Relaxed surfaces of Nb7As2S14 (P21)

Miller indices refer to the conventional cell with roughly a = 5.8 Å, b = 13.2 Å, c = 12.1 Å, beta = 103.9°. A slab's termination, or an adsorbate's site, needn't be the most stable one. Unless it was free, the lattice is the bulk crystal's, which may come from another functional.

A (010) slab (4 As, 14 Nb and 28 S atoms), relaxed in r2SCAN with the first 16 atoms held:
46
Lattice="5.8254 0 0 2.9071 11.7515 0 0 0 27.34" pbc="T T F"
S 1.925 3.368 11.93
S 4.864 5.039 11.931
S 1.947 6.717 11.915
S 4.882 8.367 11.933
S 4.853 11.7 11.949
S 4.898 1.664 11.976
S 7.818 10.052 11.951
As 2.892 1.634 13.424
As 5.839 6.763 13.916
S 0.936 1.677 15.346
S 6.789 4.999 15.342
S 3.844 6.75 15.324
S 3.853 0.029 15.386
S 3.849 3.345 15.358
S 6.813 8.451 15.358
S 3.858 10.099 15.354
As 2.858 5.007 7.657
S 4.865 1.64 8.825
S 1.878 3.237 8.819
S 4.932 5.002 8.781
S 1.904 6.825 8.797
S 4.887 8.417 8.824
S 7.819 10.078 8.822
S 4.885 11.719 8.866
Nb 5.801 6.714 10.349
Nb 2.958 1.631 10.379
Nb 5.774 3.331 10.39
Nb 2.919 5.039 10.377
Nb 2.967 8.407 10.387
Nb 5.928 10.054 10.385
Nb 2.91 11.737 10.386
Nb 0.025 0.018 16.911
Nb 2.835 1.714 16.943
Nb 5.754 3.363 16.918
Nb 2.896 5.051 16.905
Nb 5.783 6.693 16.915
Nb 2.967 8.409 16.905
Nb 5.774 10.102 16.918
S 6.765 5.033 18.44
S 3.929 0.122 18.495
S 0.92 1.714 18.482
S 3.834 3.399 18.468
S 3.871 6.707 18.465
S 6.852 8.305 18.473
S 3.783 10.081 18.518
As 5.88 10.069 19.635

A (010) slab (8 As, 28 Nb and 56 S atoms), relaxed in r2SCAN with the first 32 atoms held:
92
Lattice="11.6508 0 0 2.9071 11.7515 0 0 0 27.8327" pbc="T T F"
S 1.925 3.368 11.93
S 7.75 3.368 11.93
S 4.864 5.039 11.931
S 10.69 5.039 11.931
S 1.947 6.717 11.915
S 7.772 6.717 11.915
S 4.882 8.367 11.933
S 10.707 8.367 11.933
S 4.853 11.7 11.949
S 10.678 11.7 11.949
S 4.898 1.664 11.976
S 10.723 1.664 11.976
S 7.818 10.052 11.951
S 13.643 10.052 11.951
As 2.892 1.634 13.424
As 8.717 1.634 13.424
As 5.839 6.763 13.916
As 11.665 6.763 13.916
S 0.936 1.677 15.346
S 6.762 1.677 15.346
S 6.789 4.999 15.342
S 12.615 4.999 15.342
S 3.844 6.75 15.324
S 9.67 6.75 15.324
S 3.853 0.029 15.386
S 9.679 0.029 15.386
S 3.849 3.345 15.358
S 9.674 3.345 15.358
S 6.813 8.451 15.358
S 12.638 8.451 15.358
S 3.858 10.099 15.354
S 9.683 10.099 15.354
As 2.911 5.004 7.66
S 4.871 1.64 8.83
S 10.672 1.663 8.849
S 1.885 3.259 8.827
S 4.957 4.998 8.799
S 10.653 5.012 8.811
S 7.786 6.711 8.831
S 1.922 6.804 8.801
S 4.897 8.42 8.835
S 7.8 10.068 8.824
S 13.635 10.081 8.829
S 7.766 3.321 8.853
S 10.698 8.395 8.858
S 4.875 11.732 8.87
S 10.693 11.722 8.88
Nb 5.839 6.731 10.35
Nb 2.962 1.639 10.382
Nb 8.747 1.657 10.385
Nb 5.809 3.308 10.391
Nb 11.597 3.366 10.39
Nb 2.935 5.036 10.392
Nb 8.739 5.029 10.369
Nb 11.644 6.67 10.352
Nb 2.966 8.411 10.388
Nb 8.749 8.395 10.381
Nb 11.744 10.04 10.391
Nb 5.915 10.068 10.39
Nb 8.718 11.731 10.39
Nb 14.553 11.746 10.393
Nb 0.013 0.021 16.917
Nb 5.837 0.015 16.925
Nb 2.841 1.724 16.946
Nb 8.63 1.701 16.947
Nb 5.765 3.312 16.92
Nb 11.637 3.378 16.926
Nb 2.908 5.047 16.921
Nb 8.721 5.041 16.914
Nb 5.784 6.737 16.931
Nb 11.649 6.683 16.926
Nb 2.96 8.412 16.914
Nb 8.747 8.434 16.909
Nb 5.771 10.109 16.937
Nb 11.597 10.093 16.936
S 3.912 0.143 18.508
S 9.744 0.119 18.504
S 0.935 1.711 18.496
S 6.736 1.69 18.523
S 9.728 3.286 18.503
S 3.84 3.389 18.488
S 6.642 5.004 18.474
S 12.626 5.037 18.483
S 3.87 6.718 18.486
S 9.752 6.812 18.491
S 6.838 8.325 18.495
S 12.697 8.297 18.473
S 3.76 10.101 18.535
S 9.582 10.093 18.533
As 8.672 5.025 19.634
As 11.704 10.088 19.647
As 5.843 10.145 19.659
